Relaxed structures: GaAs0.625Sb0.375/In0.5Al0.3125Ga0.1875As on In0.375Al0.625As(001)

Each layer is strained to the substrate's lattice, and an alloy is one quasirandom cell.

Bulk In0.5Al0.3125Ga0.1875As, strained in its (001) plane (5 Al, 16 As, 3 Ga and 8 In atoms), relaxed in r2SCAN+rVV10:
32
Lattice="8.235 0 0 0 8.235 0 0 0 11.8277" pbc="T T T"
Al 4.085 4.15 0.791
Al 0.036 4.155 0.785
In 0.038 8.197 0.791
Al 4.082 8.198 0.796
As 6.177 4.225 2.101
As 2.061 4.114 2.215
As 6.071 8.13 2.213
As 2.169 0.002 2.325
In 6.138 2.094 3.645
Ga 2.089 6.142 3.64
Ga 6.14 6.141 3.631
Al 2.09 2.09 3.655
As 8.231 6.173 4.95
As 0.104 2.057 5.06
As 4.116 6.069 5.063
As 4.003 2.167 5.174
In 0.036 4.153 6.601
Al 4.085 4.153 6.601
In 0.039 8.195 6.6
In 4.083 8.2 6.6
As 6.07 4.122 8.015
As 6.179 0.005 8.132
As 2.17 4.226 8.132
As 2.061 8.131 8.248
In 2.095 2.094 9.667
In 6.137 2.1 9.664
Ga 2.096 6.141 9.663
In 6.143 6.143 9.661
As 0.106 6.066 11.09
As 8.232 2.167 11.208
As 4.012 6.173 11.203
As 4.117 2.057 11.323

A superlattice of the two layers (9 Al, 41 As, 29 Ga, 10 In and 7 Sb atoms), relaxed in r2SCAN:
96
Lattice="8.235 0 0 0 8.235 0 0 0 35.2056" pbc="T T T"
Ga 0.011 0.01 0.702
Ga 0.012 4.109 0.743
Ga 4.106 8.222 0.747
Ga 4.105 4.134 0.802
As 6.194 0.012 2.098
As 2.039 8.23 2.127
As 2.036 4.124 2.187
As 6.197 4.107 2.157
Ga 1.976 6.202 3.533
Ga 6.255 6.202 3.499
Ga 2.05 2.033 3.561
Ga 6.184 2.034 3.556
As 4.118 2.01 4.965
As 8.233 2.026 4.965
Sb 4.124 6.206 5.027
As 8.225 6.218 4.975
Ga 8.232 4.118 6.288
Ga 4.12 3.986 6.402
Ga 8.232 0.013 6.452
Ga 4.119 0.112 6.562
As 2.023 0.047 7.924
As 6.211 0.048 7.927
Sb 2.022 4.087 7.928
Sb 6.212 4.085 7.932
Ga 2.056 6.286 9.364
Ga 6.178 6.286 9.364
Ga 1.947 1.964 9.48
Ga 6.287 1.963 9.48
Sb 4.119 2.01 10.968
As 8.233 2.009 10.981
Sb -0.001 6.209 10.969
Sb 4.118 6.224 10.971
Ga 8.233 4.005 12.436
Ga 8.233 0.096 12.518
Ga 4.12 4.109 12.516
Ga 4.119 0.007 12.628
As 2.039 4.072 13.872
As 6.196 4.078 13.885
As 2.021 0.037 13.955
As 6.213 0.03 13.967
Ga 1.961 6.149 15.235
Ga 6.271 6.148 15.27
Ga 2.066 2.079 15.381
Ga 6.169 2.078 15.384
As 0.017 6.078 16.718
Sb 4.098 6.17 16.746
As 0.001 2.149 16.758
As 4.116 2.06 16.823
Al 0.017 4.126 18.222
In 0.022 8.22 18.249
Al 4.099 0.071 18.294
Al 4.1 4.042 18.29
As 6.189 4.178 19.607
As 2.045 4.091 19.684
As 6.08 8.165 19.725
As 2.157 0.021 19.802
Ga 2.09 6.14 21.12
Ga 6.138 6.136 21.115
Al 2.073 2.089 21.173
In 6.159 2.09 21.209
As 8.232 6.169 22.459
As 0.119 2.055 22.625
As 4.113 6.066 22.571
As 3.993 2.166 22.703
Al 4.083 4.155 24.138
In 4.082 8.194 24.14
In 0.039 4.165 24.154
In 0.042 8.178 24.153
As 6.065 4.126 25.574
As 6.176 0.002 25.695
As 2.177 4.229 25.694
As 2.067 8.125 25.814
In 2.098 2.095 27.246
In 6.133 2.103 27.244
Ga 2.102 6.138 27.246
In 6.139 6.143 27.244
As 0.109 6.059 28.68
As 8.234 2.177 28.8
As 4.012 6.172 28.806
As 4.115 2.058 28.93
Al 0.041 4.158 30.233
Al 4.084 4.155 30.245
In 0.041 8.197 30.209
Al 4.079 8.194 30.249
As 6.18 4.242 31.565
As 2.063 4.123 31.695
As 6.087 8.116 31.653
As 2.152 8.234 31.781
Al 2.082 2.082 33.128
In 6.146 2.085 33.073
Ga 2.07 6.156 33.145
Ga 6.164 6.153 33.127
As 0.079 2.071 34.548
As 8.231 6.167 34.526
As 4.031 2.084 34.625
As 4.12 6.152 34.559
